Relaxed point defects in Bi2Mg4O9 (P3c1)

Each is one defect in a periodic cell, named by the atoms that it adds and removes. Nearby atoms may have rearranged, and its site needn't be the most stable one. Unless it was free, the lattice is the bulk crystal's, which may come from another functional.

Mg in place of one Bi atom (Bi15Mg33O72, charge -3), loosely relaxed in r2SCAN:
120
Lattice="10.6003 0 0 5.3002 9.1802 0 0 0 14.2262" pbc="T T T"
Bi 7.967 4.58 0.122
Bi 13.252 4.614 0.122
Bi 10.58 9.172 0.121
Mg 10.6 0.001 0.232
O 4.457 1.716 0.925
O 6.887 3.004 0.927
O 12.206 3.054 0.942
O 4.554 4.465 0.927
O 9.858 4.475 0.919
O 7.14 6.265 0.943
O 12.394 6.301 0.919
O 9.546 7.587 0.92
O 12.454 9.045 0.943
O 9.847 1.702 0.976
O 14.8 7.677 0.974
O 7.151 8.982 0.975
Mg 2.572 1.445 1.754
Mg 8.064 1.505 1.753
Mg 10.599 6.121 1.821
Mg 5.265 6.233 1.754
Mg 10.571 3.01 2.391
Mg 5.3 3.06 2.438
Mg 13.307 7.648 2.392
Mg 7.922 7.701 2.392
O 3.484 0.138 3.329
O 8.744 0.144 3.335
O 1.054 1.534 3.334
O 6.332 1.524 3.317
O 3.455 2.934 3.319
O 8.74 2.947 3.33
O 6.114 4.721 3.319
O 11.394 4.718 3.312
O 3.678 6.095 3.33
O 8.99 6.133 3.311
O 6.102 7.5 3.334
O 11.417 7.509 3.31
Mg 0 0 4.03
Mg 7.949 4.608 4.087
Mg 13.236 4.58 4.087
Mg 10.617 9.172 4.087
Bi 2.664 1.531 4.667
Bi 7.942 1.542 4.667
Bi 5.293 6.107 4.667
Bi 10.6 6.12 4.672
O 4.546 1.393 5.715
O 9.84 1.395 5.702
O 7.12 3.239 5.715
O 12.428 3.243 5.707
O 4.234 4.545 5.715
O 9.535 4.555 5.705
O 7.196 5.976 5.707
O 12.487 5.98 5.706
O 9.778 7.824 5.705
O 15.073 7.823 5.703
O 6.889 9.141 5.703
O 12.178 9.14 5.707
Mg 5.3 3.059 6.68
Mg 10.598 3.059 6.665
Mg 13.252 7.648 6.665
Mg 7.951 7.652 6.666
Bi 0.001 0 7.241
Bi 5.307 0 7.254
Bi 2.648 4.584 7.254
Bi 7.947 4.594 7.253
O 11.427 1.715 8.035
O 9.019 3.025 8.05
O 11.348 4.45 8.046
O 8.781 6.306 8.045
O 6.373 7.606 8.035
O 11.673 7.603 8.046
O 14.002 9.038 8.035
O 6.124 1.716 8.055
O 3.725 3.019 8.055
O 6.052 4.445 8.055
O 14.072 6.298 8.051
O 8.711 9.036 8.051
Mg 2.643 1.528 8.982
Mg 7.956 1.526 8.981
Mg 5.302 6.128 8.982
Mg 10.6 6.121 8.982
Mg 5.3 3.06 9.629
Mg 10.606 3.05 9.62
Mg 7.938 7.65 9.62
Mg 13.256 7.661 9.62
O 1.825 0.15 10.408
O 7.11 0.155 10.39
O 4.233 1.521 10.434
O 9.558 1.506 10.408
O 1.878 2.946 10.389
O 7.167 2.907 10.434
O 9.789 4.745 10.424
O 4.5 4.754 10.433
O 6.911 6.081 10.389
O 12.197 6.106 10.423
O 4.516 7.525 10.409
O 9.814 7.511 10.424
Mg 5.29 0.009 11.218
Mg 2.661 4.595 11.217
Mg 7.948 4.578 11.218
Mg 10.6 0.001 11.356
Bi 2.602 1.535 11.831
Bi 7.971 1.488 11.83
Bi 10.6 6.121 11.838
Bi 5.327 6.159 11.83
O 9.011 0.012 12.797
O 0.803 1.37 12.798
O 6.035 1.394 12.795
O 3.487 3.258 12.794
O 8.787 3.253 12.794
O 6.376 4.532 12.795
O 11.653 4.524 12.801
O 8.691 6.008 12.801
O 13.99 5.985 12.793
O 6.085 7.8 12.796
O 11.456 7.831 12.801
O 9.022 9.125 12.793
Mg 10.597 2.917 13.821
Mg 5.3 3.062 13.769
Mg 7.827 7.724 13.819
Mg 13.374 7.721 13.818

Mg in place of one Bi atom (Bi15Mg33O72, charge -2, atomic moments summing to 0.8 μB), loosely relaxed in r2SCAN:
120
Lattice="10.6003 0 0 5.3002 9.1802 0 0 0 14.2262" pbc="T T T"
Bi 7.972 4.571 0.126
Bi 13.254 4.611 0.121
Bi 10.587 9.179 0.121
Mg 15.887 9.174 0.081
O 4.448 1.71 0.929
O 6.893 2.999 0.929
O 12.197 3.053 0.947
O 4.551 4.46 0.93
O 9.86 4.466 0.923
O 7.143 6.264 0.948
O 12.423 6.315 0.923
O 9.517 7.615 0.929
O 12.463 9.043 0.943
O 9.86 1.663 0.96
O 14.835 7.667 0.971
O 7.122 8.998 0.979
Mg 2.582 1.483 1.795
Mg 8.047 1.501 1.787
Mg 10.599 6.131 1.825
Mg 5.285 6.193 1.788
Mg 10.576 3.038 2.416
Mg 13.296 7.649 2.418
Mg 7.931 7.676 2.428
Mg 5.301 3.057 2.45
O 3.471 0.141 3.324
O 8.749 0.143 3.33
O 1.049 1.532 3.326
O 6.339 1.52 3.315
O 3.451 2.931 3.319
O 8.74 2.939 3.324
O 6.113 4.727 3.317
O 11.402 4.731 3.307
O 3.685 6.099 3.327
O 8.993 6.125 3.311
O 6.094 7.505 3.326
O 11.41 7.513 3.307
Mg 10.599 0.002 4.05
Mg 7.95 4.602 4.089
Mg 13.24 4.584 4.09
Mg 10.61 9.175 4.087
Bi 2.658 1.534 4.677
Bi 7.943 1.539 4.675
Bi 5.296 6.109 4.676
Bi 10.602 6.122 4.675
O 4.545 1.393 5.71
O 9.838 1.393 5.7
O 7.121 3.241 5.71
O 12.425 3.244 5.704
O 4.233 4.546 5.712
O 9.533 4.556 5.701
O 7.195 5.978 5.703
O 12.49 5.979 5.702
O 9.778 7.828 5.7
O 15.076 7.823 5.7
O 6.886 9.143 5.699
O 12.179 9.14 5.703
Mg 5.3 3.059 6.678
Mg 10.596 3.06 6.665
Mg 13.252 7.648 6.666
Mg 7.952 7.654 6.665
Bi -0.001 0 7.248
Bi 5.306 0 7.255
Bi 2.647 4.586 7.258
Bi 7.948 4.595 7.256
O 11.427 1.717 8.033
O 9.018 3.025 8.049
O 11.348 4.451 8.044
O 8.78 6.307 8.043
O 14.072 6.299 8.05
O 6.373 7.607 8.034
O 11.672 7.604 8.044
O 8.71 9.037 8.049
O 14.001 9.038 8.035
O 6.123 1.715 8.053
O 3.724 3.019 8.053
O 6.053 4.445 8.053
Mg 2.644 1.529 8.975
Mg 7.954 1.527 8.976
Mg 5.302 6.126 8.976
Mg 10.6 6.122 8.976
Mg 5.299 3.06 9.624
Mg 10.605 3.051 9.613
Mg 7.938 7.651 9.613
Mg 13.256 7.661 9.614
O 1.827 0.15 10.406
O 7.111 0.153 10.396
O 4.235 1.521 10.438
O 9.557 1.508 10.407
O 1.875 2.946 10.393
O 7.164 2.909 10.438
O 9.789 4.742 10.427
O 4.499 4.752 10.437
O 6.912 6.084 10.395
O 12.2 6.109 10.427
O 4.516 7.523 10.408
O 9.809 7.514 10.429
Mg 5.289 0.008 11.215
Mg 2.661 4.596 11.211
Mg 7.948 4.579 11.214
Mg 0.001 0.001 11.323
Bi 2.603 1.536 11.818
Bi 7.97 1.49 11.821
Bi 10.599 6.12 11.827
Bi 5.327 6.157 11.821
O 9.011 0.003 12.795
O 0.802 1.368 12.8
O 6.035 1.391 12.8
O 8.791 3.234 12.81
O 3.484 3.259 12.8
O 6.38 4.537 12.804
O 11.66 4.534 12.807
O 8.696 5.995 12.808
O 14.007 5.998 12.814
O 6.088 7.805 12.796
O 11.443 7.832 12.81
O 8.996 9.133 12.824
Mg 10.615 2.941 13.803
Mg 5.301 3.062 13.77
Mg 7.832 7.683 13.798
Mg 13.345 7.726 13.801

Bi in place of one O atom (Bi17Mg32O71, charge +1), loosely relaxed in r2SCAN:
120
Lattice="10.6003 0 0 5.3002 9.1802 0 0 0 14.2262" pbc="T T T"
Bi 0.018 0.008 0.106
Bi 2.673 4.577 0.107
Bi 7.96 4.622 0.104
Bi 5.3 -0.001 0.153
O 9.693 1.733 0.779
O 12.206 2.946 0.779
O 9.891 4.492 0.811
O 4.561 4.46 0.936
O 7.141 6.318 0.924
O 12.448 6.272 0.938
O 9.517 7.621 0.942
O 14.844 7.646 0.944
O 12.51 9.021 0.918
O 4.515 1.719 0.973
O 6.939 3.052 0.967
O 7.19 9.069 0.962
Mg 7.947 1.479 1.784
Mg 5.33 6.146 1.835
Mg 10.603 6.136 1.838
Mg 2.67 1.566 1.908
Mg 10.598 3.036 1.962
Mg 13.274 7.693 2.44
Mg 5.284 3.11 2.467
Mg 7.982 7.645 2.475
O 6.434 1.58 3.237
O 11.472 1.584 3.209
O 11.462 4.59 3.183
O 11.406 7.565 3.196
O 3.464 0.187 3.316
O 8.788 0.22 3.32
O 3.419 2.952 3.295
O 6.151 4.739 3.307
O 9.024 6.08 3.296
O 3.756 6.204 3.269
O 6.142 7.481 3.297
O 9.048 3.006 3.513
Mg 2.791 4.705 3.937
Mg 5.349 0.046 3.969
Mg 5.35 9.098 4.04
Mg 7.952 4.629 4.153
Bi 10.912 3.08 4.62
Bi 5.33 6.107 4.699
Bi 7.866 1.464 4.753
Bi 10.571 6.358 4.756
Bi 2.943 1.491 4.876
O 4.951 1.426 5.608
O 4.284 4.499 5.646
O 7.16 3.234 5.692
O 12.483 5.649 5.737
O 7.224 5.977 5.711
O 14.996 7.763 5.687
O 9.621 8.073 5.663
O 6.712 9.01 5.671
O 12.242 8.967 5.659
O 9.692 1.482 5.86
O 9.519 4.487 5.897
Mg 5.367 3.066 6.669
Mg 13.261 7.564 6.696
Mg 7.916 7.682 6.687
Bi 5.321 0.015 7.227
Mg 10.357 3.046 7.22
Bi 5.307 9.086 7.241
Bi 7.896 4.638 7.317
Bi 2.727 4.609 7.393
O 3.754 2.903 8.003
O 11.654 7.568 7.99
O 8.711 9.08 8.02
O 11.417 1.646 8.057
O 6.17 1.69 8.074
O 5.996 4.45 8.061
O 8.785 6.336 8.064
O 14.103 6.344 8.136
O 6.394 7.571 8.102
O 14.014 9.027 8.056
O 11.39 4.379 8.216
O 8.85 3.12 8.343
Mg 2.642 1.495 8.98
Mg 7.934 1.489 9.029
Mg 5.315 6.13 9.011
Mg 10.604 6.118 8.98
Mg 5.303 3.034 9.622
Mg 7.962 7.644 9.61
Mg 13.272 7.641 9.627
Mg 10.619 3.089 9.847
O 1.862 0.144 10.436
O 7.154 0.124 10.449
O 4.271 1.502 10.434
O 4.489 4.735 10.425
O 6.914 6.086 10.435
O 12.207 6.122 10.435
O 9.823 7.533 10.424
O 9.557 1.515 10.477
O 1.898 2.921 10.456
O 7.114 2.89 10.501
O 9.786 4.766 10.486
O 4.531 7.513 10.452
Mg 5.317 -0.001 11.212
Mg 2.662 4.61 11.22
Mg 7.942 4.566 11.21
Mg 5.326 9.172 11.208
Bi 2.69 1.518 11.817
Bi 7.944 1.508 11.844
Bi 5.315 6.115 11.816
Bi 10.605 6.159 11.819
O 6.061 1.385 12.849
O 11.364 1.37 12.76
O 3.519 3.236 12.811
O 8.764 3.265 12.77
O 6.367 4.549 12.824
O 11.705 4.569 12.763
O 8.705 6.014 12.811
O 14.027 5.984 12.817
O 6.144 7.827 12.818
O 11.438 7.839 12.832
O 9.029 9.137 12.833
O 14.327 9.116 12.809
Mg 10.611 3.072 13.563
Mg 5.325 3.06 13.798
Mg 13.263 7.639 13.777
Mg 7.953 7.666 13.787

Bi in place of one O atom (Bi17Mg32O71, charge +3), loosely relaxed in r2SCAN:
120
Lattice="10.6003 0 0 5.3002 9.1802 0 0 0 14.2262" pbc="T T T"
Bi 2.651 4.591 0.117
Bi 7.982 4.636 0.069
Bi 0.083 0.028 0.299
O 12.126 2.996 0.923
O 7.188 6.307 0.941
O 12.396 6.279 0.92
O 4.608 1.482 0.977
O 6.773 3.164 0.976
O 9.828 4.274 0.967
O 4.516 4.397 0.954
O 14.784 7.558 0.968
O 9.719 7.716 0.957
O 7.381 8.975 0.972
O 12.227 8.954 0.975
Bi 8.114 1.546 1.641
Mg 2.684 1.526 1.781
Mg 10.594 6.043 1.778
Mg 5.311 6.122 1.829
Mg 10.598 9.119 2.253
Mg 5.301 3.155 2.505
Mg 13.311 7.515 2.491
Mg 7.952 7.655 2.482
Mg 10.81 3.192 2.627
O 6.405 1.462 3.245
O 8.787 0.128 3.344
O 1.113 1.489 3.266
O 3.466 2.9 3.277
O 8.85 2.915 3.345
O 6.175 4.755 3.316
O 11.524 4.87 3.297
O 3.76 6.072 3.333
O 9.087 6.136 3.271
O 6.126 7.525 3.305
O 3.67 0.106 3.398
O 11.432 7.698 3.405
Mg 2.727 4.597 4.138
Mg 8.006 4.639 4.09
Mg 5.376 9.169 4.131
Mg 5.364 0.013 4.597
Bi 2.708 1.544 4.699
Bi 5.356 6.134 4.699
Bi 10.647 6.166 4.708
Bi 8.039 1.536 4.789
O 7.153 3.243 5.649
O 12.474 3.269 5.644
O 9.574 4.562 5.639
O 9.941 1.402 5.662
O 4.273 4.568 5.691
O 7.266 5.992 5.67
O 12.537 6.025 5.688
O 15.138 7.862 5.688
O 6.959 9.153 5.674
O 6.952 0.039 5.808
O 4.568 1.409 5.785
O 9.865 7.826 5.825
Mg 10.658 3.088 6.63
Mg 5.33 3.097 6.677
Mg 8.004 7.659 6.672
Mg 13.317 7.674 6.675
Bi 7.995 4.615 7.234
Bi 0.064 0.01 7.269
Bi 2.692 4.625 7.253
Bi 5.339 0.034 7.439
O 11.469 1.751 7.992
O 9.065 3.031 7.981
O 3.762 3.064 8.032
O 6.107 4.474 8.031
O 11.38 4.468 7.99
O 8.807 6.31 8.036
O 14.123 6.331 8.041
O 6.425 7.61 8.025
O 14.068 9.064 8.025
O 6.17 1.786 8.07
O 11.746 7.621 8.066
O 8.712 9.057 8.08
Mg 2.663 1.594 8.905
Mg 8.023 1.561 8.912
Mg 10.633 6.117 8.888
Mg 5.341 6.145 8.962
Mg 10.635 3.071 9.548
Mg 5.332 3.115 9.592
Mg 7.94 7.684 9.585
Mg 13.303 7.668 9.585
O 7.145 0.19 10.299
O 1.895 3.007 10.346
O 9.834 7.498 10.321
O 1.816 0.191 10.363
O 9.596 1.535 10.387
O 4.248 1.565 10.351
O 7.205 2.96 10.41
O 9.785 4.713 10.405
O 4.544 4.777 10.434
O 12.233 6.104 10.358
O 6.921 6.17 10.439
O 4.528 7.562 10.446
Mg 5.299 0.019 10.925
Mg 7.936 4.64 11.138
Mg 2.703 4.633 11.17
Mg 10.621 0.039 11.265
Bi 7.983 1.516 11.72
Bi 2.612 1.587 11.706
Bi 10.631 6.115 11.701
Bi 5.318 6.182 11.813
O 11.55 7.82 12.634
O 8.938 9.048 12.597
O 11.408 1.449 12.748
O 6.035 1.493 12.7
O 8.899 0.043 12.849
O 3.479 3.203 12.84
O 6.412 4.579 12.799
O 11.706 4.601 12.766
O 8.794 6.011 12.818
O 14.031 5.962 12.807
O 6.091 7.878 12.881
O 8.782 3.112 12.966
Mg 10.699 3.127 13.606
Mg 5.292 3.097 13.756
Mg 13.312 7.631 13.777
Mg 7.924 7.658 13.771
Bi 10.545 9.148 13.885

Bi in place of one O atom (Bi17Mg32O71, charge +5), loosely relaxed in r2SCAN:
120
Lattice="10.6003 0 0 5.3002 9.1802 0 0 0 14.2262" pbc="T T T"
Bi 7.919 4.608 0.04
Bi 2.685 4.618 0.051
Bi 10.603 9.174 0.094
O 1.833 2.964 0.948
O 4.55 4.445 0.911
O 9.831 4.677 0.865
O 7.132 6.302 0.906
O 12.455 6.284 0.932
O 14.836 7.633 0.929
O 9.517 7.654 0.938
O 12.485 9.019 0.928
O 7.194 9.05 0.942
O 4.566 1.705 0.954
O 6.934 3.047 0.962
Bi 10.48 2.852 1.691
Mg 5.312 6.102 1.827
Mg 10.614 6.219 1.836
Mg 2.807 1.468 1.858
Mg 7.63 1.459 1.938
Mg 5.253 3.102 2.484
Mg 7.926 7.616 2.471
Mg 13.272 7.641 2.459
O 11.3 4.501 3.246
O 3.419 0.123 3.319
O 8.736 0.226 3.251
O 3.418 2.876 3.34
O 6.081 4.734 3.303
O 3.685 6.107 3.286
O 9.005 6.094 3.319
O 6.08 7.488 3.296
O 11.405 7.464 3.306
O 6.283 1.547 3.379
O 0.937 1.593 3.368
O 8.815 2.931 3.377
Mg 13.241 4.585 4.003
Mg 7.888 4.61 4.067
Mg 5.273 9.117 4.06
Mg 10.571 9.146 4.089
Mg 10.578 3.042 4.428
Bi 2.69 1.493 4.734
Bi 5.273 6.108 4.679
Bi 10.557 6.154 4.71
Bi 7.881 1.48 4.755
O 12.458 5.927 5.626
O 15.048 7.869 5.648
O 4.552 1.368 5.708
O 9.839 1.515 5.667
O 7.123 3.233 5.68
O 12.264 3.165 5.659
O 9.634 4.444 5.658
O 4.174 4.516 5.66
O 7.208 5.941 5.67
O 9.748 7.834 5.686
O 6.849 9.137 5.668
O 12.155 9.085 5.68
Mg 7.938 7.62 6.649
Mg 13.242 7.638 6.642
Mg 5.267 3.05 6.655
Mg 10.583 3.045 6.919
Bi 7.908 4.572 7.242
Bi 13.236 4.591 7.219
Bi 5.302 9.149 7.235
Bi 10.582 9.166 7.268
O 6.098 1.71 8.026
O 3.647 2.998 8.019
O 6.018 4.422 8.016
O 8.798 6.242 8.027
O 14.056 6.307 7.991
O 6.371 7.584 8.008
O 11.687 7.611 8.018
O 8.684 8.993 8.027
O 14.013 9.074 8.022
O 11.397 1.666 8.11
O 8.985 3.034 8.107
O 11.372 4.442 8.104
Mg 2.647 1.467 8.937
Mg 7.896 1.536 8.94
Mg 5.278 6.109 8.903
Mg 10.639 6.149 8.929
Mg 10.588 3.05 9.483
Mg 5.293 3.068 9.571
Mg 7.934 7.641 9.57
Mg 13.258 7.634 9.57
O 1.869 0.154 10.42
O 7.176 0.154 10.399
O 4.239 1.523 10.373
O 7.16 2.915 10.414
O 4.457 4.735 10.366
O 6.885 6.099 10.358
O 12.179 6.114 10.394
O 4.512 7.52 10.387
O 9.801 7.472 10.38
O 9.648 1.664 10.644
O 12.267 2.921 10.642
O 9.862 4.534 10.676
Mg 7.916 4.617 11.125
Mg 5.324 9.163 11.127
Mg 10.604 9.167 11.128
Mg 13.246 4.61 11.165
Bi 5.292 6.096 11.735
Bi 2.723 1.494 11.812
Bi 7.882 1.53 11.818
Bi 10.621 6.174 11.809
Mg 10.603 3.067 12.061
O 6.381 4.518 12.744
O 0.8 1.37 12.83
O 6.013 1.396 12.789
O 3.507 3.235 12.779
O 11.697 4.604 12.794
O 8.7 5.974 12.756
O 14.031 6.013 12.773
O 6.173 7.797 12.761
O 11.456 7.861 12.785
O 9.038 9.097 12.789
O 14.311 9.158 12.838
O 8.8 3.075 12.978
Mg 5.308 3.063 13.778
Mg 7.99 7.619 13.754
Mg 13.249 7.651 13.771
Bi 5.37 9.071 14.22

Bi in place of one O atom (Bi17Mg32O71, charge -1), loosely relaxed in r2SCAN:
120
Lattice="10.6003 0 0 5.3002 9.1802 0 0 0 14.2262" pbc="T T T"
Bi 7.927 4.607 0.147
Bi 13.22 4.642 0.121
Bi 10.63 0.09 0.193
Bi 10.557 9.152 0.182
O 4.464 1.738 0.924
O 12.174 3.048 0.916
O 4.534 4.504 0.904
O 7.073 6.343 0.859
O 14.85 7.653 0.914
O 6.873 3.039 0.991
O 9.811 4.47 0.97
O 12.404 6.308 1.033
O 9.499 7.581 0.99
O 12.432 9.04 1.02
O 7.223 9.083 0.978
O 9.76 1.745 1.065
Mg 2.664 1.575 1.837
Mg 5.286 6.148 1.817
Mg 7.913 1.536 1.856
Mg 10.571 6.127 1.882
Mg 5.284 3.063 2.471
Mg 10.567 3.064 2.514
Mg 7.968 7.668 2.46
Mg 13.198 7.652 2.52
O 8.742 0.138 3.291
O 3.479 0.153 3.298
O 1.058 1.531 3.302
O 6.295 1.504 3.321
O 8.708 2.89 3.32
O 3.412 2.964 3.254
O 11.367 4.742 3.329
O 6.118 4.752 3.269
O 3.705 6.127 3.291
O 8.956 6.088 3.289
O 6.103 7.526 3.279
O 11.362 7.524 3.351
Mg 10.592 0.011 3.974
Mg 7.944 4.563 4.043
Mg 13.224 4.619 4.023
Mg 10.571 9.172 4.218
Bi 2.689 1.541 4.651
Bi 7.895 1.487 4.67
Bi 5.324 6.124 4.65
Bi 10.533 6.142 4.702
O 9.873 1.459 5.609
O 7.107 3.243 5.628
O 4.282 4.527 5.622
O 9.526 4.464 5.618
O 15.007 7.842 5.59
O 4.485 1.422 5.675
O 12.431 3.206 5.684
O 7.188 5.992 5.703
O 12.485 5.964 5.66
O 9.745 7.803 5.694
O 6.914 9.124 5.719
O 12.169 9.17 5.728
Mg 5.345 3.007 6.627
Mg 10.639 3.081 6.612
Mg 13.198 7.652 6.636
Mg 7.976 7.623 6.701
Bi 10.508 0.029 7.045
Bi 2.727 4.588 7.127
Bi 7.979 4.489 7.158
Bi 5.287 0.021 7.522
O 9.037 6.145 7.797
O 6.274 1.854 8.044
O 9.118 2.986 8.018
O 3.81 3.057 7.971
O 11.475 4.312 8.002
O 6.122 4.491 8.016
O 14.117 6.273 7.975
O 6.107 7.54 7.968
O 14.003 9.08 7.991
O 11.832 7.562 8.095
O 11.447 1.476 8.21
O 8.37 8.711 8.501
Mg 2.772 1.755 8.943
Mg 11.021 5.984 8.867
Mg 7.993 1.565 8.974
Mg 5.206 5.981 8.971
Mg 5.369 3.044 9.553
Mg 10.572 3.074 9.603
Mg 8.706 6.681 9.561
Mg 13.271 7.728 9.567
Bi 6.66 8.477 9.827
O 4.218 1.508 10.344
O 1.823 2.907 10.343
O 9.716 4.951 10.303
O 6.987 6.351 10.282
O 7.132 0.228 10.438
O 7.199 3.04 10.425
O 4.54 4.74 10.382
O 12.309 6.072 10.426
O 4.562 7.682 10.375
O 9.524 1.565 10.484
O 10.044 7.59 10.486
Mg 2.709 4.534 11.132
Mg 5.287 0.102 11.281
Mg 7.963 4.626 11.344
Mg 10.181 0.107 11.627
Bi 7.851 1.646 11.85
Bi 10.728 6.166 11.858
Bi 2.633 1.634 11.978
Bi 5.188 6.085 12.023
O 6.002 1.431 12.827
O 8.813 3.279 12.824
O 3.543 3.397 12.791
O 6.486 4.403 12.822
O 11.582 4.486 12.8
O 8.746 6.008 12.772
O 13.734 6.04 12.838
O 6.198 8.136 12.759
O 11.071 1.494 12.883
O 11.493 7.829 12.885
O 9.14 9.044 12.862
O 8.794 0.052 12.958
Mg 5.306 3.077 13.817
Mg 7.95 7.689 13.763
Mg 10.533 3.096 13.853
Mg 13.212 7.688 13.881

Bi in place of one O atom (Bi17Mg32O71, charge +2, atomic moments summing to 0.9 μB), loosely relaxed in r2SCAN:
120
Lattice="10.6003 0 0 5.3002 9.1802 0 0 0 14.2262" pbc="T T T"
Bi 0.018 0.008 0.097
Bi 5.291 0.006 0.142
Bi 2.676 4.574 0.103
Bi 7.955 4.611 0.099
O 9.68 1.726 0.775
O 12.194 2.966 0.81
O 9.879 4.494 0.829
O 4.561 4.457 0.935
O 14.849 7.651 0.944
O 12.482 8.995 0.949
O 4.51 1.719 0.975
O 6.935 3.048 0.976
O 7.164 6.307 0.951
O 12.455 6.264 0.953
O 9.522 7.63 0.964
O 7.187 9.068 0.968
Mg 7.931 1.463 1.774
Mg 5.336 6.142 1.823
Mg 10.606 6.138 1.797
Mg 2.669 1.563 1.902
Mg 10.564 3.026 1.965
Mg 13.292 7.685 2.437
Mg 5.275 3.102 2.457
Mg 7.985 7.664 2.474
O 11.462 1.573 3.194
O 3.479 0.175 3.344
O 8.787 0.22 3.325
O 6.422 1.569 3.252
O 3.4 2.954 3.289
O 11.421 4.647 3.273
O 6.14 4.722 3.323
O 9.046 6.086 3.335
O 3.77 6.207 3.255
O 6.158 7.464 3.3
O 11.419 7.505 3.261
O 9.053 3.006 3.529
Mg 2.794 4.716 3.915
Mg 5.36 0.015 4
Mg 5.352 9.074 4.03
Mg 7.939 4.621 4.154
Bi 10.921 3.011 4.636
Bi 5.317 6.108 4.697
Bi 10.589 6.268 4.725
Bi 7.864 1.464 4.751
Bi 2.955 1.497 4.879
O 4.946 1.378 5.623
O 4.2 4.516 5.631
O 12.441 5.825 5.623
O 7.184 3.258 5.7
O 7.223 5.974 5.705
O 15.012 7.783 5.676
O 9.734 7.912 5.679
O 6.731 9.022 5.664
O 12.252 8.986 5.67
O 9.584 4.606 5.829
O 9.681 1.511 5.874
Mg 5.349 3.067 6.668
Mg 13.276 7.582 6.69
Mg 7.937 7.675 6.668
Mg 10.357 3.056 7.233
Bi 5.329 9.088 7.248
Bi 5.359 0.01 7.26
Bi 7.87 4.666 7.328
Bi 2.682 4.585 7.41
O 11.427 1.656 8.049
O 3.771 2.881 7.996
O 5.974 4.461 8.043
O 11.678 7.567 8.011
O 14.031 9.036 8.046
O 8.727 9.074 7.97
O 6.191 1.704 8.065
O 8.785 6.343 8.061
O 14.091 6.339 8.105
O 6.407 7.561 8.091
O 11.324 4.413 8.222
O 8.83 3.143 8.313
Mg 2.658 1.495 8.969
Mg 7.944 1.496 9.028
Mg 5.297 6.131 9.005
Mg 10.593 6.136 9
Mg 5.302 3.035 9.622
Mg 7.953 7.639 9.62
Mg 13.272 7.639 9.629
Mg 10.623 3.099 9.867
O 1.861 0.147 10.419
O 7.155 0.127 10.442
O 4.275 1.493 10.428
O 1.905 2.924 10.448
O 4.485 4.736 10.423
O 6.908 6.082 10.427
O 12.201 6.125 10.442
O 4.53 7.515 10.441
O 9.818 7.534 10.425
O 9.558 1.522 10.465
O 7.117 2.892 10.495
O 9.779 4.772 10.493
Mg 7.936 4.569 11.213
Mg 13.261 4.612 11.219
Mg 5.324 9.174 11.198
Mg 10.621 9.177 11.211
Bi 2.691 1.517 11.805
Bi 7.946 1.508 11.837
Bi 5.311 6.116 11.81
Bi 10.603 6.159 11.827
O 6.064 1.386 12.85
O 11.368 1.372 12.759
O 3.514 3.23 12.811
O 8.765 3.264 12.771
O 6.364 4.551 12.825
O 11.703 4.569 12.769
O 8.705 6.013 12.819
O 14.025 5.984 12.818
O 6.146 7.824 12.817
O 11.436 7.839 12.84
O 9.025 9.133 12.831
O 14.322 9.118 12.807
Mg 10.612 3.072 13.569
Mg 5.322 3.06 13.795
Mg 13.262 7.639 13.781
Mg 7.951 7.662 13.795
